Relaxed structures from a DFT study of these cases:
- a single Ir adatom on bare monoclinic HfO2(-111)
- a 2-atom Ir cluster on bare monoclinic HfO2(-111)
- a 3-atom Ir cluster on bare monoclinic HfO2(-111)
- a 4-atom Ir cluster on bare monoclinic HfO2(-111)
- a 5-atom Ir cluster on bare monoclinic HfO2(-111)
- a 6-atom Ir cluster on bare monoclinic HfO2(-111)

They can include metastable forms and reference structures, such as a clean host or a free molecule. Learned potentials proposed many of the starting structures, and made any amorphous part.

A slab (Hf36Ir5O72, net moment 5 μB), relaxed in r2SCAN+rVV10 with the first 36 atoms held:
113
Lattice="11.8704 0 0 -4.9449 11.0328 0 0 0 27.3" pbc="T T F"
O 7.924 3.174 2
O 2.319 6.852 2
O -3.286 10.529 2
O 10.59 0.416 2.448
O 4.985 4.093 2.448
O -0.62 7.771 2.448
O 4.385 0.5 2.553
O -1.22 4.177 2.553
O 5.045 7.855 2.553
O 8.164 0.628 2.949
Hf 9.442 2.306 2.904
O 2.559 4.306 2.949
Hf 3.837 5.984 2.904
O -3.046 7.983 2.949
Hf -1.768 9.662 2.904
O 1.771 1.988 3.136
O 8.036 5.665 3.136
O 2.431 9.343 3.136
Hf 3.79 2.556 3.16
Hf -1.815 6.234 3.16
Hf 4.451 9.911 3.16
Hf 6.25 0.095 3.445
Hf 0.579 0.316 3.425
Hf 0.645 3.772 3.445
Hf 6.844 3.994 3.425
Hf 6.91 7.45 3.445
Hf 1.239 7.671 3.425
O 5.826 2.098 3.943
O 0.221 5.776 3.943
O 6.486 9.454 3.943
O -0.571 2.208 4.154
O 5.695 5.886 4.154
O 0.09 9.564 4.154
O 8.513 3.06 4.492
O 2.908 6.738 4.492
O -2.697 10.416 4.492
O 3.734 2.897 5.136
O -1.882 6.576 5.112
O 4.394 10.223 5.13
O 6.64 0.165 5.501
O 1.031 3.825 5.503
O 7.283 7.546 5.494
O 0.246 0.274 5.721
O 6.492 3.949 5.733
O 0.891 7.627 5.729
Hf 5.484 2.03 6.024
Hf 6.145 9.375 6.027
Hf -0.117 5.706 6.053
O 4.222 0.429 6.184
O -1.378 4.099 6.234
Hf -0.293 2.237 6.272
Hf 5.992 5.934 6.315
O 4.881 7.787 6.269
Hf 0.376 9.584 6.28
O 9.621 1.677 6.514
Hf 8.528 3.552 6.481
Hf 2.93 7.162 6.523
Hf -2.659 10.892 6.466
O 4.064 5.34 6.572
O -1.566 9.055 6.582
Hf 8.378 0.096 6.719
Hf -2.842 7.438 6.726
Hf 2.772 3.792 6.762
O 8.023 5.527 7.045
O 1.781 1.839 7.08
O 2.455 9.154 7.065
O 1.643 5.593 7.22
O 7.218 1.934 7.266
O -3.983 9.294 7.283
O 4.527 2.86 7.649
O -1.169 6.604 7.559
O 5.228 10.32 7.613
O -0.312 2.497 8.321
O 5.997 6.375 8.342
O 0.446 10.142 8.296
O 8.854 3.532 8.586
O -2.358 10.942 8.604
O 8.031 0.014 8.785
O 3.219 7.163 8.759
O 2.46 3.707 8.854
O -3.168 7.369 8.852
Hf 1.477 1.744 9.241
O -0.099 5.046 9.227
O 0.752 7.523 9.175
Hf 2.131 9.057 9.235
Hf 7.618 1.976 9.318
Hf -3.584 9.363 9.33
Hf 7.628 5.486 9.384
Hf 1.801 5.678 9.48
Hf 4.527 3.142 9.618
O 6.537 3.746 9.64
Hf -1.169 6.884 9.578
Hf 5.183 10.666 9.563
O 0.303 0.14 9.728
Hf -1.294 3.5 9.783
O 6.39 8.873 9.827
O 5.736 1.407 9.905
Hf -0.564 10.805 9.85
Hf 5.088 7.25 9.997
O 9.469 1.608 10.234
O -1.712 9.002 10.217
O 3.998 9.171 10.164
O 3.278 1.615 10.312
O 4.268 5.098 10.277
O -2.344 5.314 10.326
O 0.319 2.617 10.842
O 6.687 6.369 10.824
O 0.991 9.885 10.875
Ir 1.225 4.052 11.791
Ir 3.17 5.422 11.879
Ir 1.836 8.527 12.03
Ir 0.815 6.402 12.073
Ir 3.874 7.536 12.703

A slab (Hf36Ir5O72, net moment 3 μB), relaxed in r2SCAN+rVV10 with the first 36 atoms held:
113
Lattice="11.8704 0 0 -4.9449 11.0328 0 0 0 27.3" pbc="T T F"
O 7.924 3.174 2
O 2.319 6.852 2
O -3.286 10.529 2
O 10.59 0.416 2.448
O 4.985 4.093 2.448
O -0.62 7.771 2.448
O 4.385 0.5 2.553
O -1.22 4.177 2.553
O 5.045 7.855 2.553
O 8.164 0.628 2.949
Hf 9.442 2.306 2.904
O 2.559 4.306 2.949
Hf 3.837 5.984 2.904
O -3.046 7.983 2.949
Hf -1.768 9.662 2.904
O 1.771 1.988 3.136
O 8.036 5.665 3.136
O 2.431 9.343 3.136
Hf 3.79 2.556 3.16
Hf -1.815 6.234 3.16
Hf 4.451 9.911 3.16
Hf 6.25 0.095 3.445
Hf 0.579 0.316 3.425
Hf 0.645 3.772 3.445
Hf 6.844 3.994 3.425
Hf 6.91 7.45 3.445
Hf 1.239 7.671 3.425
O 5.826 2.098 3.943
O 0.221 5.776 3.943
O 6.486 9.454 3.943
O -0.571 2.208 4.154
O 5.695 5.886 4.154
O 0.09 9.564 4.154
O 8.513 3.06 4.492
O 2.908 6.738 4.492
O -2.697 10.416 4.492
O 3.735 2.884 5.135
O -1.859 6.578 5.136
O 4.376 10.253 5.104
O 6.621 0.189 5.49
O 1.042 3.86 5.504
O 7.297 7.498 5.5
O 0.229 0.282 5.726
O 6.504 3.95 5.73
O 0.89 7.615 5.739
Hf 5.483 2.023 6.03
Hf -0.111 5.708 6.036
Hf 6.142 9.385 6.049
O 4.226 0.43 6.247
O -1.387 4.114 6.162
O 4.886 7.772 6.23
Hf -0.286 2.242 6.275
Hf 5.98 5.917 6.289
Hf 0.385 9.601 6.295
Hf 8.553 3.543 6.47
O 4.023 5.354 6.548
Hf 2.936 7.224 6.503
Hf -2.673 10.86 6.499
O 9.647 1.704 6.594
O -1.539 9.015 6.566
Hf 8.369 0.08 6.715
Hf 2.777 3.772 6.736
Hf -2.828 7.458 6.746
O 2.41 9.2 7.042
O 1.787 1.823 7.051
O 8.052 5.518 7.064
O -3.95 9.274 7.181
O 7.223 1.936 7.274
O 1.627 5.608 7.304
O 5.09 10.28 7.528
O 4.545 2.928 7.642
O -1.073 6.535 7.67
O -0.191 2.841 8.275
O 5.971 6.186 8.339
O 0.374 10.014 8.335
O 8.849 3.591 8.606
O 3.259 7.267 8.649
O -2.397 10.879 8.656
O 2.442 3.669 8.835
O -3.164 7.372 8.847
O 3.061 11.023 8.849
O 0.075 0.206 9.154
Hf 1.517 1.729 9.233
O 6.169 8.755 9.207
Hf 7.581 2.012 9.315
Hf 7.75 5.41 9.255
Hf 2.031 5.665 9.357
Hf 2.018 9.153 9.381
Hf -3.763 9.34 9.385
Hf 4.498 3.246 9.611
Hf -1.098 6.853 9.639
Hf 5.062 10.638 9.567
O 6.536 3.801 9.728
O 0.908 7.425 9.657
O 5.692 1.473 9.813
Hf -1.198 3.43 9.849
Hf 5.059 7.187 9.86
Hf -0.575 10.823 9.949
O 0.161 5.068 9.973
O 9.441 1.664 10.177
O 3.887 5.272 10.244
O 3.298 1.728 10.295
O -2.304 5.31 10.309
O -1.506 8.848 10.258
O 3.902 9.002 10.469
O 0.246 2.259 10.818
O 6.718 6.318 10.823
O 1.017 9.994 10.816
Ir 0.247 0.226 11.433
Ir -2.811 9.557 11.774
Ir 7.201 7.888 11.978
Ir 5.389 9.537 11.996
Ir 7.31 9.95 13.504

A slab (Hf36Ir5O72, net moment 5 μB), relaxed in PBEsol with the first 36 atoms held:
113
Lattice="11.8704 0 0 -4.9449 11.0328 0 0 0 27.3" pbc="T T F"
O 7.924 3.174 2
O 2.319 6.852 2
O -3.286 10.529 2
O 10.59 0.416 2.448
O 4.985 4.093 2.448
O -0.62 7.771 2.448
O 4.385 0.5 2.553
O -1.22 4.177 2.553
O 5.045 7.855 2.553
O 8.164 0.628 2.949
Hf 9.442 2.306 2.904
O 2.559 4.306 2.949
Hf 3.837 5.984 2.904
O -3.046 7.983 2.949
Hf -1.768 9.662 2.904
O 1.771 1.988 3.136
O 8.036 5.665 3.136
O 2.431 9.343 3.136
Hf 3.79 2.556 3.16
Hf -1.815 6.234 3.16
Hf 4.451 9.911 3.16
Hf 6.25 0.095 3.445
Hf 0.579 0.316 3.425
Hf 0.645 3.772 3.445
Hf 6.844 3.994 3.425
Hf 6.91 7.45 3.445
Hf 1.239 7.671 3.425
O 5.826 2.098 3.943
O 0.221 5.776 3.943
O 6.486 9.454 3.943
O -0.571 2.208 4.154
O 5.695 5.886 4.154
O 0.09 9.564 4.154
O 8.513 3.06 4.492
O 2.908 6.738 4.492
O -2.697 10.416 4.492
O 3.733 2.894 5.136
O -1.884 6.576 5.11
O 4.394 10.222 5.129
O 6.638 0.164 5.5
O 1.03 3.825 5.502
O 7.279 7.546 5.492
O 0.249 0.275 5.719
O 6.493 3.948 5.73
O 0.892 7.625 5.724
Hf 5.482 2.026 6.019
Hf -0.12 5.701 6.045
Hf 6.141 9.37 6.019
O 4.22 0.426 6.183
O -1.383 4.097 6.224
Hf -0.289 2.241 6.271
Hf 5.994 5.936 6.315
O 4.878 7.784 6.267
Hf 0.38 9.584 6.278
O 9.625 1.677 6.522
Hf 8.524 3.549 6.48
Hf 2.925 7.156 6.522
Hf -2.663 10.89 6.465
O 4.065 5.341 6.569
O -1.566 9.057 6.58
Hf 8.379 0.095 6.721
Hf -2.843 7.442 6.722
Hf 2.776 3.796 6.767
O 8.02 5.527 7.045
O 1.779 1.841 7.085
O 2.454 9.149 7.064
O 1.639 5.589 7.214
O 7.222 1.929 7.262
O -3.984 9.294 7.278
O -1.173 6.606 7.549
O 4.531 2.863 7.643
O 5.224 10.315 7.606
O -0.301 2.522 8.32
O 5.989 6.368 8.345
O 0.448 10.141 8.294
O 8.857 3.531 8.586
O -2.361 10.944 8.603
O 8.027 0.002 8.786
O 3.214 7.145 8.766
O -3.174 7.369 8.843
O 2.478 3.719 8.859
Hf 1.48 1.745 9.237
O -0.121 5.05 9.205
O 0.735 7.528 9.164
Hf 2.129 9.046 9.235
Hf 7.624 1.971 9.311
Hf -3.587 9.366 9.321
Hf 7.623 5.481 9.376
Hf 1.769 5.686 9.474
Hf 4.535 3.129 9.617
O 6.545 3.735 9.629
Hf -1.186 6.884 9.566
Hf 5.178 10.659 9.555
O 0.296 0.142 9.705
Hf -1.298 3.501 9.784
O 6.389 8.877 9.84
Hf -0.568 10.8 9.843
O 5.741 1.4 9.91
Hf 5.09 7.247 10.008
O 9.472 1.6 10.22
O -1.72 9.003 10.208
O 3.998 9.159 10.163
O 3.283 1.607 10.304
O 4.352 5.058 10.349
O -2.348 5.317 10.321
O 6.701 6.376 10.82
O 0.301 2.587 10.853
O 0.975 9.876 10.884
Ir 1.207 4.04 11.747
Ir 3.149 5.417 11.838
Ir 0.804 6.386 12.046
Ir 1.814 8.513 12.002
Ir 3.85 7.523 12.672

A slab (Hf36Ir5O72, net moment 5 μB), relaxed in rev-vdW-DF2 with the first 36 atoms held:
113
Lattice="11.8704 0 0 -4.9449 11.0328 0 0 0 27.3" pbc="T T F"
O 7.924 3.174 2
O 2.319 6.852 2
O -3.286 10.529 2
O 10.59 0.416 2.448
O 4.985 4.093 2.448
O -0.62 7.771 2.448
O 4.385 0.5 2.553
O -1.22 4.177 2.553
O 5.045 7.855 2.553
O 8.164 0.628 2.949
Hf 9.442 2.306 2.904
O 2.559 4.306 2.949
Hf 3.837 5.984 2.904
O -3.046 7.983 2.949
Hf -1.768 9.662 2.904
O 1.771 1.988 3.136
O 8.036 5.665 3.136
O 2.431 9.343 3.136
Hf 3.79 2.556 3.16
Hf -1.815 6.234 3.16
Hf 4.451 9.911 3.16
Hf 6.25 0.095 3.445
Hf 0.579 0.316 3.425
Hf 0.645 3.772 3.445
Hf 6.844 3.994 3.425
Hf 6.91 7.45 3.445
Hf 1.239 7.671 3.425
O 5.826 2.098 3.943
O 0.221 5.776 3.943
O 6.486 9.454 3.943
O -0.571 2.208 4.154
O 5.695 5.886 4.154
O 0.09 9.564 4.154
O 8.513 3.06 4.492
O 2.908 6.738 4.492
O -2.697 10.416 4.492
O -1.885 6.577 5.126
O 4.388 10.22 5.144
O 3.728 2.898 5.15
O 6.643 0.166 5.514
O 1.034 3.827 5.516
O 7.285 7.547 5.507
O 0.243 0.27 5.738
O 0.89 7.625 5.745
O 6.488 3.946 5.751
Hf 5.481 2.03 6.039
Hf 6.142 9.373 6.042
Hf -0.117 5.704 6.067
O 4.216 0.426 6.201
O -1.384 4.095 6.25
Hf -0.291 2.239 6.294
Hf 5.994 5.936 6.341
O 4.875 7.783 6.289
Hf 0.38 9.586 6.303
O 9.62 1.671 6.534
Hf 8.521 3.542 6.502
Hf 2.921 7.154 6.543
Hf -2.666 10.883 6.485
O 4.062 5.335 6.596
O -1.566 9.049 6.6
Hf 8.376 0.087 6.751
Hf 2.768 3.787 6.795
Hf -2.842 7.429 6.755
O 1.775 1.835 7.112
O 8.021 5.522 7.072
O 2.45 9.148 7.099
O 7.211 1.925 7.302
O 1.634 5.587 7.261
O -3.99 9.285 7.318
O -1.163 6.591 7.596
O 4.527 2.85 7.686
O 5.228 10.308 7.651
O 0.437 10.134 8.337
O -0.32 2.494 8.36
O 5.989 6.368 8.387
O 8.855 3.529 8.623
O -2.359 10.938 8.638
O 8.028 0.002 8.83
O 3.22 7.159 8.807
O 2.456 3.7 8.903
O -3.17 7.357 8.893
O 0.746 7.516 9.237
Hf 1.474 1.737 9.284
O -0.099 5.036 9.289
Hf 2.127 9.049 9.289
Hf 7.615 1.969 9.367
Hf 7.622 5.479 9.435
Hf -3.588 9.356 9.376
Hf 1.806 5.672 9.55
Hf -1.176 6.871 9.63
Hf 5.177 10.657 9.614
Hf 4.519 3.131 9.668
O 6.529 3.739 9.69
O 0.297 0.133 9.781
Hf -1.301 3.488 9.846
O 6.385 8.862 9.887
Hf -0.573 10.794 9.906
O 5.734 1.396 9.967
Hf 5.079 7.24 10.064
O 3.991 9.163 10.242
O 9.459 1.6 10.301
O 4.257 5.09 10.343
O -1.724 8.994 10.284
O 3.27 1.602 10.376
O -2.349 5.303 10.398
O 0.313 2.591 10.909
O 6.686 6.354 10.891
O 0.983 9.88 10.944
Ir 1.213 4.029 11.869
Ir 3.163 5.417 11.963
Ir 1.826 8.528 12.108
Ir 0.795 6.392 12.152
Ir 3.88 7.534 12.794

A slab (Hf36Ir5O72, net moment 3 μB), relaxed in PBEsol with the first 36 atoms held:
113
Lattice="11.8704 0 0 -4.9449 11.0328 0 0 0 27.3" pbc="T T F"
O 7.924 3.174 2
O 2.319 6.852 2
O -3.286 10.529 2
O 10.59 0.416 2.448
O 4.985 4.093 2.448
O -0.62 7.771 2.448
O 4.385 0.5 2.553
O -1.22 4.177 2.553
O 5.045 7.855 2.553
O 8.164 0.628 2.949
Hf 9.442 2.306 2.904
O 2.559 4.306 2.949
Hf 3.837 5.984 2.904
O -3.046 7.983 2.949
Hf -1.768 9.662 2.904
O 1.771 1.988 3.136
O 8.036 5.665 3.136
O 2.431 9.343 3.136
Hf 3.79 2.556 3.16
Hf -1.815 6.234 3.16
Hf 4.451 9.911 3.16
Hf 6.25 0.095 3.445
Hf 0.579 0.316 3.425
Hf 0.645 3.772 3.445
Hf 6.844 3.994 3.425
Hf 6.91 7.45 3.445
Hf 1.239 7.671 3.425
O 5.826 2.098 3.943
O 0.221 5.776 3.943
O 6.486 9.454 3.943
O -0.571 2.208 4.154
O 5.695 5.886 4.154
O 0.09 9.564 4.154
O 8.513 3.06 4.492
O 2.908 6.738 4.492
O -2.697 10.416 4.492
O 3.733 2.881 5.135
O -1.861 6.572 5.137
O 4.373 10.249 5.101
O 6.616 0.19 5.487
O 1.04 3.86 5.504
O 7.294 7.496 5.5
O 0.23 0.28 5.722
O 6.506 3.95 5.727
O 0.892 7.612 5.735
Hf 5.477 2.018 6.022
Hf -0.114 5.704 6.031
Hf 6.137 9.379 6.042
O -1.388 4.111 6.167
O 4.883 7.768 6.23
O 4.224 0.426 6.253
Hf -0.283 2.243 6.272
Hf 5.983 5.919 6.29
Hf 0.386 9.6 6.292
Hf 8.549 3.539 6.467
Hf 2.931 7.22 6.504
Hf -2.679 10.853 6.499
O 9.644 1.707 6.587
O 4.025 5.354 6.551
O -1.54 9.014 6.556
Hf 8.366 0.085 6.712
Hf 2.777 3.772 6.741
Hf -2.825 7.461 6.75
O 2.406 9.199 7.039
O 1.783 1.819 7.051
O 8.051 5.516 7.067
O -3.952 9.268 7.174
O 7.221 1.935 7.27
O 1.629 5.604 7.304
O 5.088 10.294 7.513
O 4.542 2.925 7.636
O -1.07 6.54 7.665
O -0.193 2.833 8.275
O 5.978 6.192 8.342
O 0.363 9.996 8.336
O 8.849 3.588 8.607
O 3.256 7.269 8.654
O -2.41 10.864 8.655
O 2.438 3.658 8.836
O -3.155 7.373 8.85
O 3.048 11.02 8.839
O 0.056 0.205 9.151
Hf 1.519 1.714 9.23
Hf 7.754 5.401 9.245
O 6.134 8.754 9.158
Hf 7.575 2.011 9.308
Hf 2.035 5.661 9.354
Hf 2.006 9.145 9.377
Hf -3.803 9.332 9.382
Hf 4.495 3.239 9.603
Hf -1.095 6.843 9.639
Hf 5.039 10.638 9.553
O 6.533 3.799 9.718
O 0.908 7.412 9.668
O 5.688 1.473 9.819
Hf -1.2 3.419 9.844
Hf 5.06 7.191 9.865
O 0.162 5.057 9.974
Hf -0.583 10.813 9.952
O 9.433 1.657 10.169
O 3.889 5.263 10.233
O 3.298 1.716 10.288
O -2.299 5.3 10.301
O -1.467 8.831 10.304
O 3.888 9.003 10.481
O 0.232 2.221 10.821
O 6.723 6.301 10.832
O 1.02 9.999 10.811
Ir 0.24 0.197 11.381
Ir -2.793 9.559 11.739
Ir 7.21 7.896 11.906
Ir 5.381 9.517 11.952
Ir 7.306 9.919 13.457

A slab (Hf36Ir5O72, net moment 3 μB), relaxed in rev-vdW-DF2 with the first 36 atoms held:
113
Lattice="11.8704 0 0 -4.9449 11.0328 0 0 0 27.3" pbc="T T F"
O 7.924 3.174 2
O 2.319 6.852 2
O -3.286 10.529 2
O 10.59 0.416 2.448
O 4.985 4.093 2.448
O -0.62 7.771 2.448
O 4.385 0.5 2.553
O -1.22 4.177 2.553
O 5.045 7.855 2.553
O 8.164 0.628 2.949
Hf 9.442 2.306 2.904
O 2.559 4.306 2.949
Hf 3.837 5.984 2.904
O -3.046 7.983 2.949
Hf -1.768 9.662 2.904
O 1.771 1.988 3.136
O 8.036 5.665 3.136
O 2.431 9.343 3.136
Hf 3.79 2.556 3.16
Hf -1.815 6.234 3.16
Hf 4.451 9.911 3.16
Hf 6.25 0.095 3.445
Hf 0.579 0.316 3.425
Hf 0.645 3.772 3.445
Hf 6.844 3.994 3.425
Hf 6.91 7.45 3.445
Hf 1.239 7.671 3.425
O 5.826 2.098 3.943
O 0.221 5.776 3.943
O 6.486 9.454 3.943
O -0.571 2.208 4.154
O 5.695 5.886 4.154
O 0.09 9.564 4.154
O 8.513 3.06 4.492
O 2.908 6.738 4.492
O -2.697 10.416 4.492
O 3.729 2.882 5.15
O 4.372 10.253 5.117
O -1.865 6.576 5.152
O 6.623 0.191 5.502
O 1.045 3.862 5.517
O 7.299 7.499 5.513
O 0.227 0.278 5.743
O 6.501 3.946 5.747
O 0.888 7.611 5.756
Hf 5.479 2.021 6.045
Hf -0.114 5.707 6.052
Hf 6.14 9.383 6.062
O -1.392 4.109 6.184
O 4.22 0.426 6.273
Hf -0.283 2.244 6.297
Hf 5.982 5.918 6.312
O 4.881 7.767 6.251
Hf 0.386 9.602 6.318
Hf 8.545 3.533 6.49
Hf 2.928 7.215 6.525
Hf -2.683 10.85 6.521
O 9.645 1.698 6.613
O 4.022 5.349 6.566
O -1.542 9.009 6.585
Hf 8.367 0.072 6.746
Hf 2.775 3.764 6.768
Hf -2.832 7.451 6.78
O 1.781 1.818 7.083
O 8.047 5.513 7.094
O 2.405 9.196 7.07
O -3.96 9.265 7.223
O 7.215 1.927 7.311
O 1.619 5.599 7.342
O 5.092 10.269 7.563
O 4.546 2.918 7.681
O -1.073 6.526 7.707
O -0.202 2.831 8.318
O 5.963 6.179 8.382
O 0.36 10 8.379
O 8.848 3.585 8.642
O 3.258 7.264 8.686
O -2.401 10.872 8.697
O 2.438 3.658 8.879
O -3.167 7.362 8.896
O 3.056 11.011 8.892
O 0.063 0.201 9.204
Hf 1.511 1.72 9.283
Hf 7.744 5.4 9.303
O 6.159 8.745 9.261
Hf 7.577 2.005 9.363
Hf 2.028 5.658 9.407
Hf 2.008 9.144 9.433
Hf -3.77 9.334 9.446
Hf 5.051 10.621 9.62
Hf 4.491 3.236 9.664
Hf -1.105 6.838 9.691
O 0.9 7.415 9.716
O 6.531 3.794 9.792
O 5.685 1.462 9.869
Hf -1.205 3.417 9.908
Hf 5.051 7.174 9.925
O 0.159 5.054 10.034
Hf -0.585 10.813 10.011
O 9.43 1.654 10.245
O 3.877 5.265 10.314
O -1.509 8.834 10.331
O 3.289 1.719 10.366
O -2.313 5.295 10.377
O 3.884 8.985 10.543
O 0.246 2.247 10.887
O 6.719 6.301 10.893
O 1.016 9.986 10.881
Ir 0.231 0.212 11.492
Ir -2.802 9.556 11.848
Ir 7.191 7.879 12.045
Ir 5.363 9.528 12.068
Ir 7.299 9.931 13.588

A slab (Hf36Ir6O72, net moment 2 μB), relaxed in r2SCAN+rVV10 with the first 36 atoms held:
114
Lattice="11.8704 0 0 -4.9449 11.0328 0 0 0 27.3" pbc="T T F"
O 7.924 3.174 2
O 2.319 6.852 2
O -3.286 10.529 2
O 10.59 0.416 2.448
O 4.985 4.093 2.448
O -0.62 7.771 2.448
O 4.385 0.5 2.553
O -1.22 4.177 2.553
O 5.045 7.855 2.553
O 8.164 0.628 2.949
Hf 9.442 2.306 2.904
O 2.559 4.306 2.949
Hf 3.837 5.984 2.904
O -3.046 7.983 2.949
Hf -1.768 9.662 2.904
O 1.771 1.988 3.136
O 8.036 5.665 3.136
O 2.431 9.343 3.136
Hf 3.79 2.556 3.16
Hf -1.815 6.234 3.16
Hf 4.451 9.911 3.16
Hf 6.25 0.095 3.445
Hf 0.579 0.316 3.425
Hf 0.645 3.772 3.445
Hf 6.844 3.994 3.425
Hf 6.91 7.45 3.445
Hf 1.239 7.671 3.425
O 5.826 2.098 3.943
O 0.221 5.776 3.943
O 6.486 9.454 3.943
O -0.571 2.208 4.154
O 5.695 5.886 4.154
O 0.09 9.564 4.154
O 8.513 3.06 4.492
O 2.908 6.738 4.492
O -2.697 10.416 4.492
O 3.74 2.901 5.128
O -1.871 6.577 5.135
O 4.401 10.264 5.123
O 6.642 0.184 5.5
O 1.029 3.867 5.5
O 7.305 7.52 5.506
O 0.222 0.27 5.731
O 6.496 3.946 5.722
O 0.891 7.631 5.74
Hf 5.484 2.022 6.029
Hf -0.141 5.72 6.05
Hf 6.164 9.378 6.051
O 4.209 0.442 6.202
O -1.399 4.099 6.169
O 4.881 7.772 6.18
Hf -0.285 2.249 6.284
Hf 5.977 5.928 6.268
Hf 0.375 9.623 6.304
Hf 8.541 3.53 6.472
Hf 2.933 7.212 6.471
Hf -2.691 10.881 6.495
O 9.655 1.673 6.623
O 4.032 5.359 6.566
O -1.548 9.047 6.562
Hf 8.385 0.067 6.739
Hf 2.763 3.774 6.726
Hf -2.808 7.465 6.77
O 1.761 1.857 7.026
O 8.009 5.503 7.057
O 2.439 9.184 7.051
O 7.224 1.933 7.281
O 1.612 5.617 7.281
O -3.958 9.276 7.26
O 4.528 2.909 7.632
O 5.093 10.143 7.617
O -1.104 6.524 7.673
O -0.21 2.86 8.293
O 5.973 6.364 8.317
O 0.514 10.178 8.296
O 8.844 3.598 8.599
O 3.232 7.257 8.605
O -2.357 11.031 8.621
O 2.431 3.709 8.813
O -3.226 7.333 8.815
O 8.066 0.028 8.862
O 0.13 0.193 9.053
Hf 1.441 1.754 9.239
Hf 7.741 5.437 9.228
Hf 7.604 2.016 9.324
Hf 1.972 5.68 9.331
Hf 2.117 9.121 9.265
Hf -3.523 9.385 9.418
Hf 4.49 3.282 9.586
O 6.513 3.833 9.624
O 0.916 7.486 9.618
O -1.478 8.942 9.588
Hf 5.157 10.641 9.6
Hf -1.132 6.948 9.722
O 6.302 8.804 9.741
Hf 4.976 7.158 9.839
O 5.722 1.508 9.877
Hf -1.233 3.511 9.851
Hf -0.614 10.918 9.868
O 0.124 5.132 9.95
O 9.497 1.679 10.209
O 3.302 1.793 10.234
O 3.865 5.325 10.234
O -2.369 5.291 10.321
O 3.921 9.01 10.295
O 0.31 2.546 10.883
O 6.604 6.264 10.863
O 1.135 9.976 10.879
Ir 7.917 7.433 11.747
Ir 6.976 9.686 11.71
Ir 0.723 0.939 11.961
Ir -2.503 10.33 12.154
Ir -0.187 9.656 12.252
Ir -1.806 7.918 12.455

A slab (Hf36Ir6O72, net moment 2 μB), relaxed in r2SCAN+rVV10 with the first 36 atoms held:
114
Lattice="11.8704 0 0 -4.9449 11.0328 0 0 0 27.3" pbc="T T F"
O 7.924 3.174 2
O 2.319 6.852 2
O -3.286 10.529 2
O 10.59 0.416 2.448
O 4.985 4.093 2.448
O -0.62 7.771 2.448
O 4.385 0.5 2.553
O -1.22 4.177 2.553
O 5.045 7.855 2.553
O 8.164 0.628 2.949
Hf 9.442 2.306 2.904
O 2.559 4.306 2.949
Hf 3.837 5.984 2.904
O -3.046 7.983 2.949
Hf -1.768 9.662 2.904
O 1.771 1.988 3.136
O 8.036 5.665 3.136
O 2.431 9.343 3.136
Hf 3.79 2.556 3.16
Hf -1.815 6.234 3.16
Hf 4.451 9.911 3.16
Hf 6.25 0.095 3.445
Hf 0.579 0.316 3.425
Hf 0.645 3.772 3.445
Hf 6.844 3.994 3.425
Hf 6.91 7.45 3.445
Hf 1.239 7.671 3.425
O 5.826 2.098 3.943
O 0.221 5.776 3.943
O 6.486 9.454 3.943
O -0.571 2.208 4.154
O 5.695 5.886 4.154
O 0.09 9.564 4.154
O 8.513 3.06 4.492
O 2.908 6.738 4.492
O -2.697 10.416 4.492
O 3.736 2.885 5.141
O -1.858 6.574 5.13
O 4.372 10.264 5.099
O 6.626 0.196 5.495
O 1.036 3.858 5.505
O 7.296 7.491 5.495
O 0.226 0.283 5.718
O 6.505 3.943 5.736
O 0.898 7.62 5.742
Hf 5.481 2.023 6.04
Hf -0.109 5.707 6.025
Hf 6.145 9.39 6.041
O 4.227 0.432 6.238
O -1.393 4.114 6.186
O 4.889 7.767 6.214
Hf -0.287 2.237 6.279
Hf 5.977 5.916 6.279
Hf 0.385 9.609 6.305
Hf 8.544 3.534 6.474
Hf 2.941 7.226 6.495
Hf -2.672 10.874 6.507
O 9.637 1.705 6.602
O 4.023 5.351 6.553
O -1.532 9.022 6.574
Hf 8.369 0.081 6.728
Hf 2.772 3.758 6.748
Hf -2.829 7.463 6.732
O 1.772 1.834 7.054
O 8.048 5.517 7.07
O 2.416 9.208 7.061
O -3.931 9.271 7.156
O 7.208 1.931 7.318
O 1.629 5.603 7.297
O 5.067 10.246 7.506
O -1.075 6.546 7.639
O 4.532 2.921 7.662
O -0.231 2.82 8.289
O 5.971 6.199 8.333
O 0.398 10.037 8.342
O 8.797 3.591 8.626
O 3.275 7.262 8.627
O -2.339 10.923 8.662
O -3.178 7.39 8.827
O 8.07 0.026 8.902
O 2.431 3.657 8.857
O 0.118 0.146 8.973
O 6.183 8.761 9.205
Hf 1.388 1.716 9.262
Hf 7.72 5.437 9.255
Hf 2.04 5.679 9.335
Hf 7.572 2.015 9.366
Hf 2.043 9.165 9.377
Hf -3.737 9.373 9.355
Hf 4.477 3.265 9.634
Hf -1.077 6.88 9.595
O 0.942 7.444 9.635
Hf 5.144 10.605 9.559
O 6.507 3.818 9.747
O 5.649 1.495 9.815
Hf -1.245 3.567 9.821
Hf 5.047 7.189 9.843
O 0.146 5.13 9.901
Hf -0.559 10.812 9.988
O 3.897 5.282 10.234
O -1.421 8.816 10.18
O 9.494 1.756 10.308
O -2.326 5.368 10.295
O 3.238 1.8 10.494
O 3.903 8.952 10.488
O 1.052 10.012 10.818
O 0.18 2.56 10.865
O 6.679 6.338 10.857
Ir 11.182 0.86 11.708
Ir -2.728 9.418 11.721
Ir 1.923 0.781 11.773
Ir 7.166 7.938 11.942
Ir 5.33 9.64 12.005
Ir -4.469 10.283 13.22
